Relaxed point defects in Na6Mg3Ge4Se12 (P2)

Each is one defect in a periodic cell, named by the atoms that it adds and removes. Nearby atoms may have rearranged, and its site needn't be the most stable one. Unless it was free, the lattice is the bulk crystal's, which may come from another functional.

One Se vacancy (Ge12Mg9Na18Se35, charge +1, atomic moments summing to 0.5 μB), relaxed in r2SCAN:
74
Lattice="0 -11.7699 0 -9.0288 0 7.5743 -11.3115 0 -7.6012" pbc="T T T"
Ge -11.29 -0.045 -6.439
Se -10.067 -2.054 -6.012
Se -10.085 -9.917 -5.768
Se -10.191 -5.774 -5.72
Na -5.647 -9.856 -3.768
Na -12.437 -9.796 -3.818
Na -9.057 -7.958 -3.763
Na -15.841 -7.874 -3.799
Na -12.439 -5.851 -3.815
Na -15.82 -3.791 -3.812
Na -9.076 -3.754 -3.793
Na -9.054 -0.14 -3.795
Na -5.611 -6.014 -3.741
Se -18.098 -11.603 -1.854
Se -14.805 -9.941 -1.883
Se -7.889 -5.764 -1.863
Se -11.255 -3.866 -1.875
Se -8.006 -9.932 -1.841
Se -11.201 -7.896 -1.833
Se -4.394 -7.909 -1.814
Se -14.641 -5.731 -1.773
Se -4.589 -3.906 -1.78
Se -11.268 -11.758 -1.741
Se -4.475 -11.752 -1.704
Se -17.904 -7.778 -1.739
Se -18.104 -3.851 -1.681
Se -7.945 -2.049 -1.663
Se -14.765 -2.074 -1.643
Ge -10.148 -5.872 -1.222
Ge -3.389 -5.861 -1.185
Ge -13.569 -0.051 -1.211
Ge -6.777 -0.051 -1.167
Ge -16.871 -5.761 -1.032
Mg -13.291 -3.913 -0.251
Mg -17.077 -1.665 -0.273
Mg -16.963 -9.806 -0.031
Mg -10.174 -9.839 -0.014
Mg -3.398 -9.848 0.021
Na -13.569 -7.91 -0.002
Na -6.787 -7.875 0.003
Mg -0.013 -3.95 0.007
Mg -6.773 -3.948 -0.009
Mg -3.397 -1.954 -0.005
Mg -10.142 -1.908 0.01
Ge -13.582 -0.064 1.148
Ge -3.392 -5.851 1.184
Ge -10.194 -5.823 1.151
Ge -6.784 -0.049 1.195
Ge -16.912 -5.892 1.395
Se -12.447 -2.097 1.606
Se -2.273 -11.765 1.725
Se -9.093 -11.72 1.725
Se -12.495 -5.712 1.742
Se -9.002 -3.868 1.734
Se -5.615 -2.059 1.663
Se -15.898 -0.034 1.661
Se -12.35 -9.959 1.843
Se -9.198 -7.858 1.813
Se -2.372 -7.882 1.836
Se -5.658 -5.756 1.831
Se -2.203 -3.879 1.75
Se -5.562 -9.918 1.857
Se -15.93 -7.997 1.863
Na -7.944 -9.688 3.771
Na -11.312 -7.901 3.772
Na -7.882 -5.739 3.823
Na -11.317 -3.767 3.776
Na -11.311 -0.181 3.782
Na -4.497 -0.17 3.752
Se -10.297 -9.91 5.727
Se -10.153 -5.752 5.743
Se -10.199 -2.059 5.904
Ge -9.076 -0.032 6.37
Na -9.047 -7.884 7.556

One interstitial Mg atom (Ge12Mg10Na18Se36, charge +2), relaxed in r2SCAN:
76
Lattice="0 -11.7699 0 -9.0288 0 7.5743 -11.3115 0 -7.6012" pbc="T T T"
Ge -11.274 -0.129 -6.493
Se -10.081 -2.108 -5.988
Se -10.067 -9.997 -5.809
Se -10.178 -5.82 -5.783
Na -12.392 -9.85 -3.813
Na -15.724 -7.96 -3.814
Na -9.068 -7.956 -3.814
Na -5.681 -6.019 -3.789
Na -12.409 -5.83 -3.793
Na -15.765 -3.811 -3.827
Na -9.166 -3.831 -3.795
Na -15.732 -0.217 -3.835
Na -9.111 -0.159 -3.799
Se -7.984 -9.938 -1.864
Se -4.347 -7.97 -1.857
Se -17.883 -7.949 -1.861
Se -4.453 -3.94 -1.858
Se -14.73 -10.007 -1.829
Se -11.163 -7.895 -1.789
Se -14.616 -5.802 -1.81
Se -7.883 -5.742 -1.797
Se -18.086 -3.955 -1.802
Se -4.469 -0.057 -1.824
Se -17.961 -0.033 -1.781
Se -11.329 -3.901 -1.653
Se -7.877 -2.091 -1.709
Se -11.205 -0.033 -1.683
Se -14.673 -2.12 -1.635
Ge -3.319 -5.941 -1.259
Ge -16.888 -5.909 -1.204
Ge -13.506 -0.126 -1.16
Ge -6.762 -0.048 -1.194
Ge -10.139 -5.878 -1.126
Na -20.26 -7.923 -0.065
Mg -20.261 -3.995 -0.056
Mg -16.917 -2.009 -0.064
Mg -16.936 -9.89 -0.033
Mg -10.118 -9.864 -0.004
Mg -3.303 -9.878 -0.028
Na -13.566 -7.923 -0.004
Na -6.718 -7.907 -0.018
Mg -13.538 -3.995 0.017
Mg -6.665 -3.964 -0.043
Mg -10.112 -1.981 0.006
Mg -3.336 -1.986 -0.023
Ge -3.306 -5.892 1.117
Ge -16.949 -5.947 1.165
Ge -10.079 -5.908 1.249
Ge -6.709 -0.094 1.165
Ge -13.491 -0.049 1.208
Se -5.548 -2.108 1.603
Se -2.259 -0.032 1.647
Se -5.569 -5.771 1.746
Se -15.74 -3.972 1.722
Se -2.13 -3.92 1.674
Se -9.02 -0.04 1.695
Se -5.475 -9.976 1.811
Se -12.281 -9.911 1.83
Se -15.921 -7.966 1.817
Se -9.075 -7.955 1.831
Se -2.301 -7.92 1.776
Se -12.357 -2.094 1.788
Se -15.796 -0.051 1.781
Se -8.963 -3.908 1.91
Se -12.285 -5.623 2.073
Na -14.663 -9.793 3.771
Na -7.798 -9.839 3.77
Na -11.224 -7.993 3.776
Na -7.739 -5.985 3.757
Mg -10.992 -3.848 3.751
Na -14.702 -2.09 3.759
Na -11.182 -0.094 3.752
Se -10.119 -5.705 5.543
Se -10.177 -9.953 5.703
Se -10.18 -2.118 5.81
Ge -8.959 -0.102 6.312

One interstitial Mg atom (Ge12Mg10Na18Se36, charge +1, atomic moments summing to 0.6 μB), relaxed in r2SCAN:
76
Lattice="0 -11.7699 0 -9.0288 0 7.5743 -11.3115 0 -7.6012" pbc="T T T"
Ge -11.247 -0.118 -6.774
Se -10.086 -2.087 -6.079
Se -10.073 -10.02 -5.872
Se -10.181 -5.805 -5.786
Na -12.361 -9.927 -3.887
Na -9.109 -7.971 -3.869
Na -9.163 -0.17 -3.86
Na -15.722 -7.973 -3.793
Na -5.704 -6.031 -3.77
Na -12.424 -5.858 -3.785
Na -15.754 -3.795 -3.813
Na -9.198 -3.8 -3.824
Na -5.643 -2.084 -3.79
Na -15.679 -0.164 -3.832
Se -8.007 -9.94 -1.879
Se -17.87 -7.925 -1.85
Se -14.585 -9.943 -1.828
Se -4.425 -7.98 -1.833
Se -11.168 -7.903 -1.794
Se -14.614 -5.784 -1.784
Se -7.901 -5.738 -1.788
Se -4.536 -4.008 -1.843
Se -18.092 -3.937 -1.822
Se -4.494 -0.069 -1.833
Se -17.707 -11.714 -1.707
Se -7.887 -2.1 -1.706
Se -11.169 -0.065 -1.656
Se -11.334 -3.911 -1.643
Se -14.624 -2.118 -1.621
Ge -3.36 -5.979 -1.233
Ge -16.892 -5.879 -1.203
Ge -6.78 -0.048 -1.2
Ge -10.147 -5.891 -1.119
Ge -13.474 -0.114 -1.147
Mg -3.262 -9.889 -0.051
Mg -16.913 -1.953 -0.088
Mg -16.911 -9.852 0.001
Mg -10.116 -9.878 -0.005
Na -20.258 -7.928 -0.046
Na -13.518 -7.889 0.038
Na -6.748 -7.91 -0.004
Mg -13.53 -3.978 0.043
Mg -6.694 -3.981 -0.011
Mg -10.108 -2.003 0.034
Mg -3.355 -1.989 -0.017
Ge -3.324 -5.905 1.144
Ge -16.949 -5.916 1.167
Ge -6.711 -0.084 1.163
Ge -13.472 -0.049 1.225
Ge -10.09 -5.916 1.259
Se -5.556 -2.104 1.606
Se -2.212 -0.043 1.556
Se -15.735 -3.95 1.739
Se -2.149 -3.943 1.709
Se -9.015 -0.036 1.702
Se -5.477 -9.968 1.809
Se -12.254 -9.916 1.847
Se -9.083 -7.959 1.845
Se -15.91 -7.941 1.816
Se -2.311 -7.924 1.81
Se -5.59 -5.783 1.783
Se -12.344 -2.092 1.808
Se -15.762 -0.036 1.826
Se -8.978 -3.914 1.912
Se -12.298 -5.633 2.089
Na -14.657 -9.798 3.776
Na -7.799 -9.848 3.826
Na -11.229 -8.009 3.821
Na -7.752 -5.971 3.785
Mg -11.04 -3.883 3.843
Na -11.152 -0.071 3.819
Se -10.156 -5.8 5.57
Se -10.219 -9.83 5.758
Se -10.362 -2.253 5.821
Ge -8.89 -0.127 5.972
Mg -8.995 -3.961 7.505

One interstitial Ge atom (Ge13Mg9Na18Se36, charge +2), loosely relaxed in r2SCAN:
76
Lattice="0 -11.7699 0 -9.0288 0 7.5743 -11.3115 0 -7.6012" pbc="T T T"
Ge -11.279 -0.062 -6.517
Se -10.133 -2.062 -6.045
Se -10.071 -9.936 -5.846
Se -10.196 -5.753 -5.8
Na -12.421 -9.801 -3.858
Na -12.423 -5.779 -3.852
Na -15.652 -0.086 -3.864
Na -5.719 -9.8 -3.768
Na -15.787 -7.874 -3.789
Na -9.067 -7.901 -3.817
Na -5.695 -5.774 -3.781
Na -15.652 -3.802 -3.801
Na -9.07 -3.754 -3.816
Na -9.066 -0.159 -3.819
Se -14.792 -9.91 -1.861
Se -11.252 -7.833 -1.907
Se -14.663 -5.77 -1.864
Se -8.062 -9.94 -1.776
Se -17.951 -7.947 -1.827
Se -4.463 -7.87 -1.834
Se -7.938 -5.759 -1.84
Se -18.129 -3.94 -1.802
Se -11.387 -3.861 -1.768
Se -11.256 -11.72 -1.704
Se -4.62 -3.847 -1.699
Se -14.751 -2.033 -1.695
Se -4.546 -11.768 -1.613
Se -8 -2.065 -1.57
Ge -16.912 -5.912 -1.224
Ge -3.425 -5.851 -1.195
Ge -10.199 -5.828 -1.212
Ge -13.571 -0.04 -1.204
Ge -6.856 -0.066 -1.1
Mg -10.363 -9.677 -0.125
Mg -3.311 -2.01 -0.083
Mg -3.411 -9.788 -0.011
Na -13.583 -7.844 -0.024
Na -6.802 -7.841 0.014
Mg -6.816 -4.004 -0.001
Mg -13.58 -3.941 -0.027
Mg -16.917 -1.979 -0.03
Mg -10.252 -1.973 -0.023
Mg -16.798 -9.667 0.069
Ge -16.964 -5.825 1.147
Ge -13.591 -0.039 1.15
Ge -10.251 -5.921 1.158
Ge -3.398 -5.846 1.168
Ge -6.771 -11.737 1.267
Se -15.911 -11.716 1.642
Se -12.417 -2.035 1.645
Se -2.284 -0.004 1.599
Se -9.032 -3.954 1.725
Se -15.774 -3.863 1.714
Se -2.203 -3.85 1.686
Se -12.371 -9.91 1.813
Se -9.221 -7.954 1.77
Se -2.372 -7.873 1.814
Se -15.906 -7.826 1.847
Se -12.494 -5.766 1.811
Se -5.54 -9.858 1.878
Se -5.649 -5.702 1.86
Se -5.754 -2.03 1.914
Se -9.02 -0.129 2.041
Na -11.427 -3.8 3.736
Ge -7.852 -1.983 3.715
Na -7.937 -9.671 3.786
Na -11.372 -7.884 3.754
Na -7.93 -5.939 3.771
Na -11.514 -0.105 3.826
Se -6.858 -0.154 5.5
Se -10.315 -9.879 5.683
Se -10.201 -5.724 5.697
Se -10.185 -2.061 5.756
Ge -9.107 -0.012 6.292
Na -9.054 -7.853 7.544
Mg -9.037 -3.992 7.545

One interstitial Ge atom (Ge13Mg9Na18Se36, charge +4), loosely relaxed in r2SCAN:
76
Lattice="0 -11.7699 0 -9.0288 0 7.5743 -11.3115 0 -7.6012" pbc="T T T"
Ge -11.231 -0.012 -6.424
Se -10.029 -9.864 -5.818
Se -10.093 -2.039 -5.829
Se -9.948 -5.512 -5.338
Na -12.419 -9.793 -3.866
Na -12.455 -2.038 -3.87
Na -8.938 -0.042 -3.868
Na -8.94 -8.042 -3.83
Na -12.505 -6.039 -3.814
Ge -8.673 -3.864 -3.802
Se -7.877 -5.65 -2.161
Se -11.158 -3.924 -1.986
Se -14.763 -9.924 -1.91
Se -7.895 -9.924 -1.865
Se -11.106 -7.992 -1.912
Se -11.24 -0.067 -1.853
Se -4.307 -7.922 -1.849
Se -17.917 -7.81 -1.752
Se -14.643 -5.715 -1.775
Se -4.512 -3.928 -1.807
Se -7.902 -2.08 -1.815
Se -4.373 -0.008 -1.783
Se -17.974 -11.732 -1.741
Se -14.651 -2.081 -1.728
Se -18.083 -3.838 -1.594
Ge -10.114 -5.96 -1.321
Ge -6.665 -0.069 -1.33
Ge -3.309 -5.879 -1.204
Ge -13.538 -0.027 -1.233
Ge -16.891 -5.806 -1.078
Mg -13.283 -3.916 -0.237
Mg -10.071 -9.855 -0.051
Na -13.476 -7.923 -0.054
Mg -3.32 -1.987 -0.068
Mg -16.896 -1.854 -0.051
Mg -3.341 -9.864 -0.042
Mg -16.897 -9.814 -0.044
Na -6.629 -7.954 0
Mg -6.628 -3.987 -0.047
Mg -10.142 -1.95 -0.037
Ge -10.049 -5.863 1.056
Ge -6.745 -0.161 1.11
Ge -13.476 -0.076 1.133
Ge -3.372 -5.915 1.161
Ge -16.79 -5.902 1.306
Se -12.353 -2.12 1.548
Se -12.33 -5.728 1.635
Se -8.882 -3.88 1.573
Se -5.521 -2.106 1.576
Se -9.031 -0.017 1.613
Se -5.52 -10.027 1.739
Se -9.061 -7.886 1.734
Se -2.151 -3.947 1.724
Se -15.784 -0.014 1.668
Se -2.223 -0.021 1.739
Se -12.223 -9.979 1.788
Se -15.803 -7.947 1.843
Se -2.369 -7.943 1.818
Se -5.635 -5.789 1.778
Se -15.772 -3.885 2.136
Na -14.401 -6.022 3.735
Na -11.228 -3.802 3.726
Na -11.193 -0.215 3.722
Na -14.525 -9.815 3.755
Na -7.847 -9.804 3.769
Na -11.159 -7.952 3.762
Na -4.553 -7.912 3.765
Na -7.851 -5.741 3.797
Na -4.622 -3.824 3.803
Na -4.555 -0.163 3.77
Se -10.2 -9.998 5.719
Se -10.066 -5.772 5.769
Se -10.135 -2.093 5.896
Ge -8.961 -0.109 6.365
Na -9.076 -7.955 7.497
Mg -9.047 -3.925 7.553

One interstitial Ge atom (Ge13Mg9Na18Se36, charge -2), loosely relaxed in r2SCAN:
76
Lattice="0 -11.7699 0 -9.0288 0 7.5743 -11.3115 0 -7.6012" pbc="T T T"
Ge -11.246 -0.034 -6.463
Se -10.132 -2.068 -5.97
Se -10.2 -5.762 -5.791
Se -13.37 -3.99 -5.82
Se -10.044 -9.91 -5.75
Na -15.716 -0.204 -3.861
Na -12.407 -9.753 -3.806
Na -5.778 -9.828 -3.767
Na -8.997 -0.194 -3.786
Na -9.013 -7.81 -3.702
Na -12.351 -5.785 -3.72
Na -9.083 -3.81 -3.73
Se -14.81 -9.943 -1.898
Se -17.996 -7.898 -1.918
Se -14.725 -5.773 -1.917
Se -4.495 -3.906 -1.86
Se -11.334 -11.734 -1.848
Se -7.995 -9.962 -1.84
Se -4.371 -7.901 -1.844
Se -11.196 -7.779 -1.835
Se -18.142 -3.883 -1.814
Se -17.965 -11.684 -1.733
Se -4.53 -11.679 -1.717
Se -7.899 -5.719 -1.729
Se -14.751 -2.096 -1.717
Se -7.93 -2.032 -1.67
Se -11.325 -3.885 -1.618
Ge -16.981 -5.876 -1.254
Ge -3.351 -5.866 -1.215
Ge -13.598 -0.082 -1.215
Ge -6.828 -0.063 -0.976
Ge -10.128 -5.826 -0.839
Mg -10.281 -9.74 -0.207
Mg -3.239 -1.831 -0.233
Na -13.631 -7.856 -0.116
Mg -16.942 -9.819 -0.017
Mg -3.382 -9.829 -0.018
Na -6.802 -7.922 0.008
Mg -13.568 -4.032 0.003
Mg -6.662 -3.851 0.007
Mg -16.943 -1.973 -0.047
Mg -10.203 -1.939 0.019
Ge -16.981 -5.877 1.124
Ge -3.321 -5.878 1.165
Ge -13.646 -0.084 1.157
Ge -6.562 -0.262 1.423
Se -9.747 -11.632 1.533
Se -5.074 -2.155 1.457
Se -9.239 -8.197 1.646
Ge -10.117 -5.91 1.611
Se -15.958 -0.03 1.637
Se -2.217 -11.725 1.661
Se -12.6 -5.896 1.741
Se -15.819 -3.906 1.696
Se -12.578 -2.132 1.675
Se -5.427 -9.947 1.807
Se -12.696 -9.831 1.81
Se -15.974 -7.898 1.79
Se -2.313 -7.921 1.788
Se -5.604 -5.811 1.801
Se -8.645 -3.307 1.837
Ge -8.229 -1.161 2.973
Na -7.913 -9.805 3.586
Na -7.947 -5.662 3.648
Na -11.252 -3.87 3.637
Na -11.32 -8.006 3.675
Na -4.52 -7.948 3.718
Na -4.47 -3.807 3.715
Na -11.511 -0.098 3.742
Na -14.674 -5.809 3.758
Se -10.23 -9.95 5.669
Se -10.115 -5.787 5.712
Se -10.128 -2.072 5.852
Ge -8.965 -0.045 6.337
Na -9.012 -7.895 7.539
Mg -9.016 -3.989 7.552

One interstitial Ge atom (Ge13Mg9Na18Se36, charge -4), loosely relaxed in r2SCAN:
76
Lattice="0 -11.7699 0 -9.0288 0 7.5743 -11.3115 0 -7.6012" pbc="T T T"
Ge -11.306 -0.073 -6.671
Se -10.203 -2.037 -5.953
Se -10.236 -5.726 -5.919
Se -10.13 -9.969 -5.761
Na -5.85 -5.721 -3.906
Na -9.07 -0.208 -3.893
Na -12.31 -9.787 -3.78
Na -15.807 -7.954 -3.778
Na -9.113 -7.743 -3.826
Na -9.157 -3.872 -3.812
Na -15.772 -0.123 -3.786
Na -12.373 -5.798 -3.701
Na -15.872 -3.847 -3.732
Se -7.971 -9.935 -2.031
Se -14.541 -9.892 -1.905
Se -7.853 -2.046 -1.863
Se -4.443 -11.729 -1.763
Se -17.898 -8.091 -1.777
Se -4.415 -7.958 -1.816
Se -11.143 -7.874 -1.753
Se -14.545 -5.901 -1.842
Se -7.992 -5.782 -1.764
Se -4.756 -4.038 -1.764
Se -11.193 -0.063 -1.75
Ge -17.014 -5.824 -1.712
Se -14.701 -2.078 -1.699
Se -17.659 -11.455 -1.554
Se -11.308 -3.954 -1.616
Ge -6.76 -0.042 -1.307
Ge -3.436 -5.905 -1.167
Ge -13.501 -0.09 -1.206
Ge -10.161 -5.894 -0.705
Mg -10.118 -9.818 -0.127
Mg -3.32 -9.812 -0.069
Na -6.805 -7.906 -0.051
Mg -6.835 -4.02 -0.057
Mg -10.104 -2.026 -0.081
Mg -17.025 -1.841 -0.089
Na -20.287 -7.923 -0.036
Na -13.522 -7.869 0.033
Mg -13.583 -4.067 -0.014
Mg -0.126 -3.922 -0.007
Mg -16.906 -9.676 0.141
Mg -3.528 -1.785 0.141
Ge -17.031 -5.782 0.748
Ge -6.794 -0.04 1.077
Ge -3.424 -5.881 1.219
Ge -13.528 -0.085 1.172
Se -9.091 -11.766 1.542
Se -15.932 -3.805 1.541
Se -8.821 -3.614 1.519
Se -2.264 -11.668 1.645
Se -9.053 -8.263 1.642
Se -15.816 -11.709 1.745
Se -12.368 -2.072 1.666
Se -5.608 -2.017 1.677
Se -5.5 -9.969 1.784
Se -12.321 -9.947 1.821
Se -2.373 -7.912 1.834
Se -16.031 -7.764 1.766
Ge -10.12 -5.905 1.809
Se -12.723 -5.779 1.811
Se -5.692 -5.821 1.856
Se -2.286 -3.921 1.876
Na -14.68 -9.693 3.659
Na -7.834 -9.688 3.747
Na -11.206 -7.941 3.734
Na -7.933 -5.451 3.798
Na -11.525 -3.922 3.777
Na -11.279 -0.102 3.773
Ge -8.874 -1.851 4.488
Se -10.199 -9.865 5.72
Se -7.234 -3.257 5.664
Se -10.196 -5.916 5.769
Se -10.726 -2.408 6.1
Ge -8.747 -0.004 6.092

One interstitial Ge atom (Ge13Mg9Na18Se36, charge +3, atomic moments summing to 0.7 μB), loosely relaxed in r2SCAN:
76
Lattice="0 -11.7699 0 -9.0288 0 7.5743 -11.3115 0 -7.6012" pbc="T T T"
Ge -11.232 -0.011 -6.443
Se -10.099 -2.043 -5.875
Se -10.019 -9.884 -5.801
Se -10.004 -5.605 -5.462
Na -12.403 -9.787 -3.851
Ge -8.722 -3.872 -3.857
Na -12.409 -2.058 -3.873
Na -8.922 -0.096 -3.857
Na -8.949 -8.023 -3.828
Na -12.483 -6.015 -3.806
Se -7.88 -5.67 -2.144
Se -14.749 -9.922 -1.906
Se -7.911 -9.929 -1.873
Se -11.111 -7.968 -1.897
Se -4.31 -7.921 -1.857
Se -11.213 -3.917 -1.912
Se -4.376 -11.765 -1.761
Se -17.918 -7.84 -1.782
Se -14.644 -5.716 -1.787
Se -4.509 -3.924 -1.807
Se -7.876 -2.07 -1.764
Se -11.229 -0.048 -1.849
Se -17.977 -11.746 -1.748
Se -14.641 -2.08 -1.733
Se -18.084 -3.859 -1.64
Ge -10.111 -5.934 -1.307
Ge -6.673 -0.059 -1.271
Ge -3.31 -5.878 -1.208
Ge -13.526 -0.03 -1.232
Ge -16.896 -5.83 -1.111
Mg -13.321 -3.931 -0.171
Na -13.479 -7.909 -0.051
Mg -3.329 -1.975 -0.069
Mg -16.897 -1.886 -0.059
Mg -10.066 -9.858 -0.046
Mg -3.347 -9.86 -0.028
Mg -16.888 -9.834 -0.044
Na -6.655 -7.937 -0.024
Mg -6.639 -3.948 -0.045
Mg -10.106 -1.953 -0.043
Ge -10.048 -5.869 1.07
Ge -13.476 -0.078 1.13
Ge -6.726 -0.115 1.124
Ge -3.365 -5.914 1.158
Ge -16.817 -5.92 1.266
Se -8.882 -3.892 1.609
Se -12.334 -2.104 1.561
Se -5.514 -2.081 1.599
Se -9.023 -0.01 1.635
Se -9.058 -7.895 1.74
Se -12.323 -5.742 1.673
Se -2.153 -3.941 1.721
Se -15.787 -0.021 1.656
Se -2.215 -0.021 1.75
Se -12.238 -9.967 1.786
Se -5.51 -9.982 1.781
Se -15.818 -7.96 1.822
Se -2.351 -7.937 1.816
Se -5.629 -5.785 1.771
Se -15.761 -3.916 2.041
Na -11.176 -7.938 3.744
Na -14.431 -6.007 3.727
Na -11.218 -3.795 3.73
Na -11.205 -0.208 3.732
Na -14.552 -9.837 3.76
Na -7.844 -9.803 3.766
Na -4.531 -7.907 3.767
Na -7.851 -5.769 3.786
Na -4.613 -3.817 3.79
Na -4.54 -0.154 3.774
Se -10.203 -9.972 5.714
Se -10.066 -5.775 5.765
Se -10.135 -2.086 5.903
Ge -8.97 -0.089 6.361
Na -9.045 -7.931 7.528
Mg -9.023 -3.938 7.558

One interstitial Ge atom (Ge13Mg9Na18Se36, charge -1, atomic moments summing to 0.6 μB), relaxed in r2SCAN:
76
Lattice="0 -11.7699 0 -9.0288 0 7.5743 -11.3115 0 -7.6012" pbc="T T T"
Ge -11.252 -0.044 -6.456
Se -10.123 -2.07 -5.981
Se -10.044 -9.918 -5.76
Se -10.179 -5.76 -5.789
Na -15.697 -0.194 -3.852
Na -12.419 -9.783 -3.836
Na -5.78 -9.84 -3.751
Na -9.014 -7.875 -3.76
Na -12.381 -5.811 -3.794
Na -9.031 -3.765 -3.775
Na -9.001 -0.18 -3.767
Se -14.799 -9.922 -1.899
Se -17.97 -7.902 -1.899
Se -4.384 -7.914 -1.859
Se -11.203 -7.822 -1.867
Se -14.696 -5.76 -1.897
Se -4.531 -3.919 -1.861
Se -17.996 -11.693 -1.771
Se -11.309 -11.718 -1.791
Se -8.018 -9.962 -1.766
Se -7.888 -5.743 -1.815
Se -18.129 -3.896 -1.816
Se -4.566 -11.703 -1.672
Se -11.344 -3.868 -1.717
Se -14.746 -2.07 -1.719
Se -7.984 -2.038 -1.569
Ge -16.956 -5.874 -1.24
Ge -3.365 -5.875 -1.24
Ge -13.593 -0.055 -1.217
Ge -10.139 -5.821 -1.087
Ge -6.848 -0.068 -0.906
Mg -3.253 -1.882 -0.187
Mg -10.268 -9.733 -0.136
Na -13.61 -7.836 -0.097
Mg -16.945 -1.964 -0.054
Mg -16.931 -9.817 -0.031
Mg -3.385 -9.843 -0.009
Na -6.76 -7.919 0.002
Mg -13.581 -3.975 -0.038
Mg -6.681 -3.898 0.001
Mg -10.257 -1.907 0.03
Ge -16.96 -5.868 1.135
Ge -3.325 -5.88 1.137
Ge -13.637 -0.055 1.149
Ge -10.123 -5.857 1.309
Se -5.134 -2.193 1.47
Ge -6.568 -0.252 1.49
Se -12.554 -2.106 1.647
Se -15.945 -0.012 1.641
Se -2.224 -11.741 1.674
Se -9.715 -11.62 1.664
Se -9.19 -8.03 1.736
Se -2.068 -3.978 1.735
Se -15.779 -3.901 1.699
Se -5.43 -9.936 1.839
Se -12.644 -9.815 1.809
Se -15.927 -7.882 1.787
Se -2.314 -7.914 1.78
Se -12.475 -5.796 1.774
Se -5.604 -5.817 1.785
Se -8.843 -3.614 1.832
Ge -8.219 -1.274 3.002
Na -7.887 -9.774 3.661
Na -11.311 -7.962 3.705
Na -4.495 -7.922 3.724
Na -14.668 -5.831 3.74
Na -7.897 -5.792 3.7
Na -11.305 -3.802 3.706
Na -4.454 -3.814 3.722
Na -11.562 -0.081 3.803
Se -10.251 -9.936 5.689
Se -10.128 -5.779 5.678
Se -10.149 -2.058 5.852
Ge -8.99 -0.034 6.348
Na -9.013 -7.883 7.542
Mg -9.007 -3.991 7.535

One interstitial Ge atom (Ge13Mg9Na18Se36, charge -3, atomic moments summing to 0.7 μB), loosely relaxed in r2SCAN:
76
Lattice="0 -11.7699 0 -9.0288 0 7.5743 -11.3115 0 -7.6012" pbc="T T T"
Ge -11.213 -0.032 -6.881
Se -10.137 -2.047 -6.086
Se -10.051 -9.951 -5.874
Se -10.206 -5.772 -5.785
Se -13.399 -4.004 -5.764
Na -12.339 -9.87 -3.911
Na -9.086 -0.199 -3.863
Na -15.637 -0.147 -3.854
Na -5.791 -9.842 -3.754
Na -9.046 -7.852 -3.779
Na -9.11 -3.775 -3.767
Na -12.37 -5.831 -3.726
Se -14.646 -9.883 -1.894
Se -17.977 -7.892 -1.904
Se -11.205 -7.809 -1.857
Se -14.712 -5.762 -1.883
Se -8.038 -9.978 -1.847
Se -4.458 -7.888 -1.829
Se -18.143 -3.886 -1.819
Se -4.579 -3.938 -1.821
Se -11.291 -0.002 -1.797
Se -17.691 -11.679 -1.71
Se -4.589 -11.692 -1.713
Se -7.91 -5.714 -1.746
Se -14.68 -2.109 -1.692
Se -11.331 -3.905 -1.611
Se -7.968 -2.043 -1.604
Ge -16.979 -5.863 -1.244
Ge -3.401 -5.877 -1.193
Ge -13.563 -0.077 -1.185
Ge -10.13 -5.857 -0.881
Ge -6.868 -0.06 -0.928
Mg -10.277 -9.752 -0.207
Mg -3.262 -1.785 -0.185
Mg -3.343 -9.844 -0.065
Na -13.584 -7.829 -0.069
Mg -16.942 -1.93 -0.068
Mg -16.916 -9.828 -0.001
Na -6.818 -7.911 0.01
Mg -13.557 -4.012 0.029
Mg -6.697 -3.862 0.062
Mg -10.216 -1.964 0.071
Ge -16.984 -5.865 1.134
Ge -3.343 -5.883 1.192
Ge -13.63 -0.079 1.19
Se -2.156 -11.712 1.528
Se -5.116 -2.14 1.495
Ge -6.578 -0.213 1.492
Se -9.752 -11.645 1.571
Se -9.244 -8.204 1.647
Ge -10.064 -5.9 1.557
Se -15.814 -3.901 1.714
Se -12.566 -2.129 1.713
Se -15.926 -0.027 1.696
Se -5.406 -9.917 1.81
Se -12.677 -9.825 1.846
Se -15.94 -7.877 1.789
Se -2.327 -7.917 1.818
Se -12.539 -5.855 1.777
Se -5.631 -5.81 1.843
Se -8.701 -3.323 1.962
Ge -8.245 -1.097 3.075
Na -7.9 -9.717 3.654
Na -11.321 -7.984 3.723
Na -7.961 -5.652 3.71
Na -11.268 -3.874 3.702
Na -4.498 -7.95 3.756
Na -14.676 -5.82 3.755
Na -4.487 -3.786 3.753
Na -11.517 -0.065 3.813
Se -10.309 -9.837 5.667
Se -10.158 -5.858 5.738
Ge -8.889 -0.122 5.795
Se -10.282 -2.227 5.876
Na -9.03 -7.935 7.538
Mg -9.063 -3.963 7.547
